Relaxed crystal structures

ZrTi2Nb (Fm-3m), relaxed in r2SCAN:
{"group": "Fm-3m", "cell": {"a": 6.752}, "sites": [["Ti", "8c", 0.25, 0.25, 0.25], ["Zr", "4a", 0, 0, 0], ["Nb", "4b", 0.5, 0.5, 0.5]]}

Sc2ZrAl (P4/mmm), relaxed in r2SCAN:
{"group": "P4/mmm", "cell": {"a": 4.382, "c": 4.439}, "sites": [["Al", "1a", 0, 0, 0], ["Zr", "1c", 0.5, 0.5, 0], ["Sc", "2e", 0, 0.5, 0.5]]}

ZrTi2Ru (F-43m), relaxed in r2SCAN:
{"group": "F-43m", "cell": {"a": 6.503}, "sites": [["Zr", "4a", 0, 0, 0], ["Ti", "4b", 0.5, 0.5, 0.5], ["Ti", "4c", 0.25, 0.25, 0.25], ["Ru", "4d", 0.75, 0.75, 0.75]]}

ZrTi2Nb (P6/mmm), relaxed in r2SCAN:
{"group": "P6/mmm", "cell": {"a": 9.631, "c": 2.87}, "sites": [["Nb", "1a", 0, 0, 0], ["Zr", "3f", 0.5, 0, 0], ["Nb", "2d", "1/3", "2/3", 0.5], ["Ti", "6m", 0.1639, 0.3278, 0.5]]}

ZrV2H (C2), relaxed in r2SCAN:
{"group": "C2", "cell": {"a": 7.465, "b": 7.62, "c": 5.339, "beta": 135.6}, "sites": [["Zr", "2a", 0, 0.5, 0], ["Zr", "2b", 0, 0.758, 0.5], ["V", "4c", 0.2422, 0.8729, 0.2336], ["V", "4c", -0.0064, 0.1302, 0.2482], ["H", "4c", 0.3138, 0.0615, 0.4915]]}

Sc2ZrCu (Cmcm), relaxed in r2SCAN:
{"group": "Cmcm", "cell": {"a": 3.286, "b": 11.564, "c": 8.726}, "sites": [["Zr", "4c", 0, 0.4408, 0.25], ["Sc", "8f", 0, 0.1302, 0.0584], ["Cu", "4c", 0, 0.7463, 0.25]]}

Sc2ZrRu (Fm-3m), relaxed in r2SCAN:
{"group": "Fm-3m", "cell": {"a": 6.765}, "sites": [["Sc", "8c", 0.25, 0.25, 0.25], ["Zr", "4a", 0, 0, 0], ["Ru", "4b", 0.5, 0.5, 0.5]]}

Sc2ZrRu (P4/mmm), relaxed in r2SCAN:
{"group": "P4/mmm", "cell": {"a": 3.224, "c": 7.753}, "sites": [["Ru", "1a", 0, 0, 0], ["Zr", "1b", 0, 0, 0.5], ["Sc", "2h", 0.5, 0.5, 0.1973]]}

ScZrNi2 (Fm-3m), relaxed in PBEsol:
{"group": "Fm-3m", "cell": {"a": 6.292}, "sites": [["Ni", "8c", 0.25, 0.25, 0.25], ["Zr", "4a", 0, 0, 0], ["Sc", "4b", 0.5, 0.5, 0.5]]}

Sc2ZrFe (Cmcm), relaxed in PBEsol:
{"group": "Cmcm", "cell": {"a": 3.337, "b": 10.851, "c": 8.534}, "sites": [["Zr", "4c", 0, 0.4289, 0.25], ["Sc", "8f", 0, 0.1409, 0.0683], ["Fe", "4c", 0, 0.7634, 0.25]]}

Sc2ZrRu (Cmcm), relaxed in r2SCAN:
{"group": "Cmcm", "cell": {"a": 3.418, "b": 11.259, "c": 8.709}, "sites": [["Zr", "4c", 0, 0.438, 0.25], ["Sc", "8f", 0, 0.1377, 0.0634], ["Ru", "4c", 0, 0.762, 0.25]]}

Sc2ZrTc (Cmcm), relaxed in r2SCAN:
{"group": "Cmcm", "cell": {"a": 3.515, "b": 11.22, "c": 8.569}, "sites": [["Zr", "4c", 0, 0.4391, 0.25], ["Sc", "8f", 0, 0.1396, 0.0627], ["Tc", "4c", 0, 0.7685, 0.25]]}

ZrTi2Co (Cmcm), relaxed in PBEsol:
{"group": "Cmcm", "cell": {"a": 3.11, "b": 10.301, "c": 8.139}, "sites": [["Zr", "4c", 0, 0.432, 0.25], ["Ti", "8f", 0, 0.1388, 0.0569], ["Co", "4c", 0, 0.7215, 0.25]]}

ZrTi2Co (Cmcm), relaxed in r2SCAN:
{"group": "Cmcm", "cell": {"a": 3.143, "b": 10.478, "c": 8.189}, "sites": [["Zr", "4c", 0, 0.4333, 0.25], ["Ti", "8f", 0, 0.1394, 0.0611], ["Co", "4c", 0, 0.7235, 0.25]]}

ZrTi2Fe (Cmcm), relaxed in r2SCAN:
{"group": "Cmcm", "cell": {"a": 3.159, "b": 10.627, "c": 8.176}, "sites": [["Zr", "4c", 0, 0.439, 0.25], ["Ti", "8f", 0, 0.1404, 0.0611], ["Fe", "4c", 0, 0.7327, 0.25]]}

ZrTi2Rh (Cmcm), relaxed in PBEsol:
{"group": "Cmcm", "cell": {"a": 3.093, "b": 10.499, "c": 8.548}, "sites": [["Zr", "4c", 0, 0.4344, 0.25], ["Ti", "8f", 0, 0.1323, 0.0434], ["Rh", "4c", 0, 0.7173, 0.25]]}

ZrTi2Cu (Cmcm), relaxed in r2SCAN:
{"group": "Cmcm", "cell": {"a": 3.074, "b": 10.337, "c": 8.777}, "sites": [["Zr", "4c", 0, 0.4367, 0.25], ["Ti", "8f", 0, 0.1346, 0.0373], ["Cu", "4c", 0, 0.7201, 0.25]]}

ZrTi2Co (Pnma), relaxed in r2SCAN:
{"group": "Pnma", "cell": {"a": 5.724, "b": 8.676, "c": 5.463}, "sites": [["Zr", "4c", 0.024, 0.25, 0.8542], ["Ti", "8d", 0.1882, 0.0564, 0.3429], ["Co", "4c", 0.8937, 0.25, 0.3853]]}
